Relaxed structures from a DFT study of NH3 adsorbed on fluorinated bixbyite Y2O3(111), with 9.3 F per nm²

They can include metastable forms and reference structures, such as a clean host or a free molecule. Learned potentials proposed many of the starting structures, and made any amorphous part.

A slab (F18H3NO63Y48), relaxed in r2SCAN+rVV10 with the first 40 atoms held:
133
Lattice="14.9658 0 0 -7.4829 12.9608 0 0 0 25" pbc="T T F"
O -0.028 6.558 5
O -1.793 9.699 5
O 1.81 9.658 5.001
O 3.585 6.307 5.317
O -3.818 6.697 5.316
O 0.222 12.912 5.317
O 9.199 3.11 5.449
O 7.665 6.412 5.45
O 10.955 0.029 5.457
O 5.573 3.434 5.451
O 2.027 3.454 5.459
O 9.457 9.473 5.458
Y 7.277 2.026 5.811
Y 9.565 5.29 5.811
Y 5.596 5.64 5.811
Y -0.003 8.639 5.75
Y -1.866 5.791 5.893
Y 3.393 8.45 5.894
Y -1.538 11.675 5.894
Y 11.103 2.109 6.04
Y 3.754 2.286 6.041
Y 1.62 5.535 6.039
Y 7.582 8.562 6.041
Y -3.504 8.785 6.039
Y 1.873 11.597 6.039
Y 0.318 2.337 6.259
Y -5.621 11.512 6.259
Y 5.294 12.068 6.259
O 1.976 0.774 6.368
O 13.301 1.325 6.368
O 7.161 10.857 6.368
O 5.379 0.816 6.641
O 11.563 4.25 6.64
O 5.496 7.889 6.642
O -0.355 4.382 6.806
O 3.86 10.463 6.805
O -3.515 11.072 6.805
O -1.696 7.598 7.076
O 1.743 7.694 7.076
O -0.058 10.624 7.076
O 7.549 2.286 7.984
O 5.686 5.309 7.972
O 9.229 5.402 7.984
O 11.054 1.892 8.204
O 3.579 2.445 8.21
O 7.797 8.62 8.217
O 1.982 5.153 8.343
O 2.048 12.114 8.342
O 0.319 2.216 8.425
O -4.04 8.642 8.354
O -5.744 11.554 8.421
O 5.406 12.133 8.424
Y 2.066 0.864 8.841
Y 11.039 4.178 8.83
Y 5.822 7.449 8.823
Y 5.587 1.319 8.9
Y 13.177 1.357 8.858
Y 7.203 10.743 8.869
Y 0.006 4.377 9.001
Y -3.719 10.752 9.005
Y 3.691 10.785 8.994
Y 9.124 1.186 9.115
Y 3.941 4.467 9.118
Y 9.362 7.301 9.149
Y 7.488 4.312 9.154
Y 1.855 7.304 9.193
Y -2.104 7.697 9.193
Y 0.234 10.918 9.191
O -3.505 12.889 9.609
F -0.004 0.006 9.701
O -1.97 3.472 9.685
O -0.191 6.561 9.676
O 1.919 9.537 9.707
O 5.458 9.51 9.669
O -1.734 9.844 9.693
O 7.253 0.039 9.75
O 11.284 6.217 9.847
O 3.911 6.671 9.814
O 5.682 3.288 9.9
O 9.346 3.312 9.961
O 7.426 6.41 9.968
O 12.912 1.002 11.143
O 1.934 1.221 11.117
O 7.58 10.699 11.204
O 0.187 4.285 11.283
O -3.932 10.686 11.339
O 3.767 11.016 11.297
O 9.445 0.939 11.366
O 3.561 4.275 11.358
O 9.387 7.716 11.416
O 1.822 7.465 11.51
O -1.94 7.643 11.492
O 0.1 10.839 11.507
O 5.569 1.143 11.582
F 5.643 7.555 11.592
O 7.475 4.271 11.711
F 11.202 4.258 11.713
Y 3.73 0.016 11.806
Y 5.619 9.819 11.826
Y 0.007 0.133 11.911
Y -1.714 3.151 11.901
Y -0.069 6.469 11.928
Y -1.851 9.783 11.94
Y 7.408 0.018 11.975
Y 5.511 3.248 12.044
Y 3.644 6.408 12.008
Y -3.73 6.554 12.03
Y 1.91 9.697 11.952
Y 9.292 3.125 12.1
Y 7.552 6.426 12.095
Y 11.232 0.009 12.258
Y 1.76 3.144 12.309
Y 9.308 9.765 12.322
O -0.08 2.053 12.904
F -1.829 5.318 12.944
F 3.816 8.726 12.919
F -0.008 8.655 13.037
F -1.994 11.826 12.996
F 5.752 11.875 13.029
F -5.684 12.11 13.002
F 5.481 5.468 13.085
F 9.428 5.517 13.122
F 7.343 8.639 13.111
F 7.663 1.977 13.202
F 3.621 2.131 13.191
F 11.265 2.128 13.151
F 1.855 5.342 13.217
F -3.716 8.618 13.22
F 2.032 11.802 13.241
N -5.677 9.924 14.825
H -5.694 10.887 15.141
H 8.493 9.446 15.232
H -4.832 9.489 15.18

A slab (F18H3NO63Y48), relaxed in r2SCAN+rVV10 with the first 40 atoms held:
133
Lattice="14.9658 0 0 -7.4829 12.9608 0 0 0 25" pbc="T T F"
O -0.028 6.558 5
O -1.793 9.699 5
O 1.81 9.658 5.001
O 3.585 6.307 5.317
O -3.818 6.697 5.316
O 0.222 12.912 5.317
O 9.199 3.11 5.449
O 7.665 6.412 5.45
O 10.955 0.029 5.457
O 5.573 3.434 5.451
O 2.027 3.454 5.459
O 9.457 9.473 5.458
Y 7.277 2.026 5.811
Y 9.565 5.29 5.811
Y 5.596 5.64 5.811
Y -0.003 8.639 5.75
Y -1.866 5.791 5.893
Y 3.393 8.45 5.894
Y -1.538 11.675 5.894
Y 11.103 2.109 6.04
Y 3.754 2.286 6.041
Y 1.62 5.535 6.039
Y 7.582 8.562 6.041
Y -3.504 8.785 6.039
Y 1.873 11.597 6.039
Y 0.318 2.337 6.259
Y -5.621 11.512 6.259
Y 5.294 12.068 6.259
O 1.976 0.774 6.368
O 13.301 1.325 6.368
O 7.161 10.857 6.368
O 5.379 0.816 6.641
O 11.563 4.25 6.64
O 5.496 7.889 6.642
O -0.355 4.382 6.806
O 3.86 10.463 6.805
O -3.515 11.072 6.805
O -1.696 7.598 7.076
O 1.743 7.694 7.076
O -0.058 10.624 7.076
O 7.551 2.28 7.985
O 5.679 5.307 7.971
O 9.225 5.393 7.981
O 11.058 1.89 8.207
O 3.578 2.444 8.213
O 7.792 8.617 8.211
O 1.982 5.157 8.348
O -4.044 8.646 8.347
O 2.048 12.114 8.343
O 0.323 2.216 8.429
O -5.743 11.557 8.419
O 5.407 12.133 8.425
Y 2.067 0.861 8.848
Y 11.04 4.176 8.834
Y 5.819 7.449 8.819
Y 5.593 1.317 8.901
Y 13.178 1.352 8.869
Y 7.202 10.739 8.856
Y 0.006 4.377 9.003
Y -3.713 10.756 8.994
Y 3.693 10.795 9.005
Y 9.13 1.185 9.127
Y 3.94 4.464 9.124
Y 9.359 7.295 9.129
Y 7.483 4.309 9.151
Y 1.857 7.304 9.197
Y -2.106 7.7 9.191
Y 0.235 10.919 9.188
O -3.5 12.893 9.615
F -0.002 0.006 9.708
O -1.966 3.465 9.685
O -0.195 6.565 9.684
O 1.925 9.539 9.707
O 5.448 9.506 9.668
O -1.736 9.842 9.682
O 7.26 0.04 9.757
O 11.287 6.227 9.83
O 3.918 6.673 9.829
O 5.68 3.282 9.903
O 9.338 3.311 9.953
O 7.417 6.408 9.966
O 1.94 1.197 11.142
O 7.601 10.664 11.144
O 12.921 0.993 11.169
O 0.19 4.285 11.286
O -3.925 10.685 11.313
O 3.77 11.018 11.335
O 9.456 0.948 11.386
O 3.558 4.271 11.363
O 9.381 7.707 11.378
O 1.818 7.458 11.512
O -1.958 7.652 11.509
O 0.082 10.824 11.483
O 5.577 1.136 11.598
F 11.197 4.287 11.647
F 5.663 7.565 11.642
O 7.472 4.274 11.709
Y 3.743 0.009 11.815
Y 5.628 9.82 11.822
Y 0.017 0.127 11.92
Y -1.72 3.148 11.9
Y -0.075 6.469 11.931
Y 1.902 9.696 11.949
Y -1.849 9.791 11.932
Y 7.429 0.006 11.985
Y 5.512 3.244 12.048
Y 3.643 6.406 12.018
Y -3.743 6.558 12.019
Y 9.298 3.134 12.091
Y 7.557 6.42 12.094
Y 9.31 9.754 12.242
Y 11.238 0.014 12.33
Y 1.76 3.143 12.317
O -0.079 2.049 12.915
F -1.843 5.314 12.939
F 3.809 8.725 12.925
F -0.009 8.655 13.037
F -1.991 11.818 12.997
F 5.858 11.813 13.007
F -5.704 11.989 13.023
F 11.283 2.242 13.115
F 5.479 5.458 13.089
F 9.434 5.511 13.11
F 7.434 8.692 13.136
F 7.681 1.978 13.215
F 3.623 2.13 13.195
F 1.855 5.338 13.226
F -3.836 8.653 13.227
F 1.895 11.785 13.205
N 3.957 12.93 14.831
H 4.764 12.405 15.149
H 11.516 0.91 15.201
H 3.125 12.501 15.221
